Relaxed structures: R-3m Ge4As2Te7(0001) on Pnnm FeSe2(001)

7 cells of Ge4As2Te7(0001) on 4 of FeSe2(001), with [1-540] along [210]; the film is strained by +4.8% and +0.5% in the plane and −1.9% along its normal. The learned potential PET-MAD placed the film on the substrate, for up to three pairs of terminations. DFT then relaxed up to 6 Å on each side of the interface, with the rest of the substrate held and the rest of the film rigid, and the same atoms of each slab alone.

The interface (14 As, 52 Fe, 28 Ge, 104 Se and 49 Te atoms), relaxed in r2SCAN+rVV10:
247
Lattice="9.5407 5.745 0 -9.5407 5.745 0 0 0 57.6" pbc="T T F"
Se 0.958 2.055 6.747
Se -5.728 3.684 6.741
Se -0.958 3.684 6.741
Se 3.812 3.684 6.741
Se -3.813 7.8 6.747
Se 0.958 7.8 6.747
Se 5.728 7.8 6.747
Se -0.958 9.429 6.741
Fe -4.77 5.743 7.036
Fe 0 5.743 7.036
Fe 4.77 5.743 7.036
Fe 0 11.488 7.036
Fe -2.384 2.871 8.53
Fe 2.387 2.871 8.53
Fe -2.384 8.616 8.53
Fe 2.387 8.616 8.53
Se -8.148 4.964 8.594
Se -3.377 4.964 8.594
Se 1.393 4.964 8.594
Se 6.164 4.964 8.594
Se -6.162 6.523 8.597
Se -1.391 6.523 8.597
Se 3.379 6.523 8.597
Se 8.15 6.523 8.597
Se 1.018 2.126 10.327
Se -5.79 3.62 10.327
Se -1.019 3.62 10.327
Se 3.751 3.619 10.327
Fe -9.537 5.744 10.343
Fe -4.767 5.744 10.343
Fe 0.003 5.744 10.343
Fe 4.774 5.744 10.343
Se -3.752 7.871 10.327
Se 1.018 7.871 10.327
Se 5.789 7.871 10.327
Se -1.019 9.364 10.327
Fe -2.385 2.873 12.12
Fe 2.385 2.873 12.12
Se -8.174 4.995 12.12
Se -3.403 4.995 12.12
Se 1.367 4.995 12.12
Se 6.137 4.995 12.12
Se -6.137 6.495 12.12
Se -1.367 6.495 12.12
Se 3.403 6.495 12.12
Se 8.174 6.495 12.12
Fe -2.385 8.617 12.12
Fe 2.385 8.617 12.12
Fe 0 0 13.906
Se 1.018 2.122 13.906
Se -5.788 3.623 13.906
Se -1.018 3.623 13.906
Se 3.752 3.623 13.906
Fe -4.77 5.745 13.906
Fe 0 5.745 13.906
Fe 4.77 5.745 13.906
Se -3.752 7.867 13.906
Se 1.018 7.867 13.906
Se 5.788 7.867 13.906
Se -1.018 9.368 13.906
Fe -2.385 2.873 15.691
Fe 2.385 2.873 15.691
Se -8.174 4.995 15.691
Se -3.403 4.995 15.691
Se 1.367 4.995 15.691
Se 6.137 4.995 15.691
Se -6.137 6.495 15.691
Se -1.367 6.495 15.691
Se 3.403 6.495 15.691
Se 8.174 6.495 15.691
Fe -2.385 8.617 15.691
Fe 2.385 8.617 15.691
Fe 0 0 17.477
Se 1.018 2.122 17.477
Se -5.788 3.623 17.477
Se -1.018 3.623 17.477
Se 3.752 3.623 17.477
Fe -4.77 5.745 17.477
Fe 0 5.745 17.477
Fe 4.77 5.745 17.477
Se -3.752 7.867 17.477
Se 1.018 7.867 17.477
Se 5.788 7.867 17.477
Se -1.018 9.368 17.477
Fe -2.385 2.873 19.263
Fe 2.385 2.873 19.263
Se -8.174 4.995 19.263
Se -3.403 4.995 19.263
Se 1.367 4.995 19.263
Se 6.137 4.995 19.263
Se -6.137 6.495 19.263
Se -1.367 6.495 19.263
Se 3.403 6.495 19.263
Se 8.174 6.495 19.263
Fe -2.385 8.617 19.263
Fe 2.385 8.617 19.263
Fe 0 0 21.049
Se 1.018 2.122 21.049
Se -5.788 3.623 21.049
Se -1.018 3.623 21.049
Se 3.752 3.623 21.049
Fe -4.77 5.745 21.049
Fe 0 5.745 21.049
Fe 4.77 5.745 21.049
Se -3.752 7.867 21.049
Se 1.018 7.867 21.049
Se 5.788 7.867 21.049
Se -1.018 9.368 21.049
Fe -2.385 2.873 22.835
Fe 2.385 2.873 22.835
Se -8.174 4.995 22.835
Se -3.403 4.995 22.835
Se 1.367 4.995 22.835
Se 6.137 4.995 22.835
Se -6.137 6.495 22.835
Se -1.367 6.495 22.835
Se 3.403 6.495 22.835
Se 8.174 6.495 22.835
Fe -2.385 8.617 22.835
Fe 2.385 8.617 22.835
Se 1.025 2.119 24.619
Se -5.788 3.621 24.617
Se -1.023 3.619 24.618
Se 3.753 3.622 24.617
Fe -9.537 5.746 24.617
Fe -4.77 5.742 24.636
Fe -0.003 5.736 24.614
Fe 4.772 5.743 24.596
Se -3.748 7.863 24.623
Se 1.02 7.858 24.616
Se 5.793 7.865 24.617
Se -1.015 9.366 24.624
Fe -2.378 2.871 26.406
Fe 2.401 2.874 26.4
Se -8.143 4.993 26.387
Se -3.421 4.976 26.435
Se 1.372 4.966 26.37
Se 6.156 4.99 26.362
Se -6.129 6.502 26.422
Se -1.402 6.48 26.384
Se 3.413 6.496 26.37
Se 8.185 6.509 26.386
Fe -2.381 8.608 26.431
Fe 2.391 8.605 26.403
Fe -0.008 5.693 28.018
Fe 4.784 5.745 28.016
Fe -0.002 0.008 28.066
Se -5.756 3.602 28.145
Se -3.807 7.849 28.144
Se 0.972 7.758 28.094
Se -0.926 9.412 28.123
Se 1.009 2.112 28.169
Se -1.005 3.617 28.175
Se 3.771 3.698 28.153
Fe -4.797 5.73 28.207
Se 5.782 7.838 28.155
Te -6.19 7.116 30.316
Te -0.782 0.862 30.439
Te -3.492 4.662 30.351
Te 0.764 5.343 30.526
Te 4.604 6.12 30.528
Te -2.161 8.217 30.526
Te 1.874 9.339 30.62
As -4.013 6.764 31.947
As 4.298 8.852 31.921
As -8.021 5.931 31.962
As -0.904 3.88 32.078
As 3.004 4.698 32.143
As 7.021 5.348 32.08
As 0.108 7.895 32.124
Te 1.018 2.638 33.84
Te -1.637 5.826 33.844
Te 6.561 7.47 33.82
Te 5.113 3.405 33.937
Te -5.781 5.029 33.893
Te 2.481 6.695 33.899
Te -0.365 9.98 33.877
Ge -0.731 1.128 35.504
Ge -3.457 4.411 35.504
Ge 0.632 5.231 35.504
Ge 4.721 6.052 35.504
Ge -6.183 7.693 35.504
Ge -2.094 8.514 35.504
Ge 1.995 9.335 35.504
Te -1.181 3.314 37.301
Te 2.908 4.135 37.301
Te 6.997 4.956 37.301
Te -7.996 5.776 37.301
Te -3.907 6.597 37.301
Te 0.182 7.418 37.301
Te 4.271 8.239 37.301
Ge -2.997 1.922 38.98
Ge 1.092 2.742 38.98
Ge 5.181 3.563 38.98
Ge -5.722 5.205 38.98
Ge -1.633 6.025 38.98
Ge 2.455 6.846 38.98
Ge -0.271 10.129 38.98
Te -0.732 0.828 40.737
Te -3.458 4.11 40.737
Te 0.631 4.931 40.737
Te 4.72 5.752 40.737
Te -6.184 7.393 40.737
Te -2.095 8.214 40.737
Te 1.994 9.034 40.737
Ge -1.174 3.565 42.455
Ge 2.915 4.386 42.455
Ge 7.004 5.206 42.455
Ge -7.989 6.027 42.455
Ge -3.9 6.848 42.455
Ge 0.189 7.668 42.455
Ge 4.278 8.489 42.455
Te 1.081 2.483 44.145
Te 5.17 3.304 44.145
Te -5.734 4.946 44.145
Te -1.645 5.766 44.145
Te 2.444 6.587 44.145
Te 6.533 7.408 44.145
Te -0.282 9.87 44.145
Ge -0.719 1.125 45.893
Ge -3.445 4.408 45.893
Ge 0.644 5.229 45.893
Ge 4.733 6.05 45.893
Ge -6.171 7.691 45.893
Ge -2.082 8.512 45.893
Ge 2.007 9.332 45.893
Te -1.163 3.308 47.545
Te 2.926 4.129 47.545
Te 7.014 4.949 47.545
Te -7.978 5.77 47.545
Te -3.889 6.591 47.545
Te 0.2 7.411 47.545
Te 4.289 8.232 47.545
As -2.894 1.9 49.362
As 1.195 2.721 49.362
As 5.283 3.542 49.362
As -5.62 5.183 49.362
As -1.531 6.004 49.362
As 2.558 6.825 49.362
As -0.168 10.107 49.362
Te -0.664 0.824 50.853
Te -3.389 4.106 50.853
Te 0.699 4.927 50.853
Te 4.788 5.748 50.853
Te -6.115 7.389 50.853
Te -2.027 8.21 50.853
Te 2.062 9.031 50.853

The strained slab of R-3m Ge4As2Te7(0001) alone (14 As, 28 Ge and 49 Te atoms), relaxed in r2SCAN+rVV10:
91
Lattice="9.5407 5.745 0 -9.5407 5.745 0 0 0 33.6" pbc="T T F"
Te -0.753 0.973 6.623
Te -3.479 4.256 6.623
Te 0.61 5.077 6.623
Te 4.699 5.897 6.623
Te -6.204 7.539 6.624
Te -2.116 8.36 6.623
Te 1.973 9.18 6.624
As -1.212 3.743 8.12
As 2.877 4.564 8.12
As 6.966 5.384 8.12
As -8.027 6.205 8.12
As -3.937 7.026 8.12
As 0.151 7.846 8.121
As 4.24 8.667 8.12
Te 1.103 2.526 9.977
Te 5.192 3.347 9.977
Te -5.712 4.988 9.977
Te -1.623 5.809 9.977
Te 2.466 6.63 9.977
Te 6.555 7.45 9.977
Te -0.26 9.913 9.977
Ge -0.688 1.084 11.619
Ge -3.414 4.367 11.619
Ge 0.675 5.188 11.619
Ge 4.764 6.008 11.619
Ge -6.139 7.65 11.619
Ge -2.051 8.47 11.619
Ge 2.038 9.291 11.619
Te -1.138 3.271 13.416
Te 2.951 4.091 13.416
Te 7.04 4.912 13.416
Te -7.953 5.733 13.416
Te -3.864 6.553 13.416
Te 0.225 7.374 13.416
Te 4.314 8.195 13.416
Ge -2.953 1.878 15.095
Ge 1.136 2.699 15.095
Ge 5.225 3.519 15.095
Ge -5.679 5.161 15.095
Ge -1.59 5.982 15.095
Ge 2.499 6.802 15.095
Ge -0.227 10.085 15.095
Te -0.689 0.784 16.851
Te -3.415 4.067 16.851
Te 0.674 4.887 16.851
Te 4.763 5.708 16.851
Te -6.141 7.35 16.851
Te -2.052 8.17 16.851
Te 2.037 8.991 16.851
Ge -1.13 3.521 18.569
Ge 2.958 4.342 18.569
Ge 7.047 5.163 18.569
Ge -7.945 5.983 18.569
Ge -3.856 6.804 18.569
Ge 0.233 7.625 18.569
Ge 4.322 8.445 18.569
Te 1.124 2.44 20.259
Te 5.213 3.26 20.259
Te -5.691 4.902 20.259
Te -1.602 5.723 20.259
Te 2.487 6.543 20.259
Te 6.576 7.364 20.259
Te -0.239 9.826 20.259
Ge -0.675 1.082 22.008
Ge -3.401 4.365 22.008
Ge 0.687 5.185 22.008
Ge 4.776 6.006 22.008
Ge -6.127 7.647 22.008
Ge -2.038 8.468 22.008
Ge 2.05 9.289 22.008
Te -1.12 3.264 23.66
Te 2.969 4.085 23.66
Te 7.058 4.906 23.66
Te -7.935 5.726 23.66
Te -3.846 6.547 23.66
Te 0.243 7.368 23.66
Te 4.332 8.189 23.66
As -2.851 1.857 25.476
As 1.238 2.677 25.476
As 5.327 3.498 25.476
As -5.577 5.139 25.476
As -1.488 5.96 25.476
As 2.601 6.781 25.476
As -0.125 10.064 25.476
Te -0.62 0.78 26.967
Te -3.346 4.063 26.967
Te 0.743 4.884 26.967
Te 4.832 5.704 26.967
Te -6.072 7.346 26.967
Te -1.983 8.166 26.967
Te 2.106 8.987 26.967
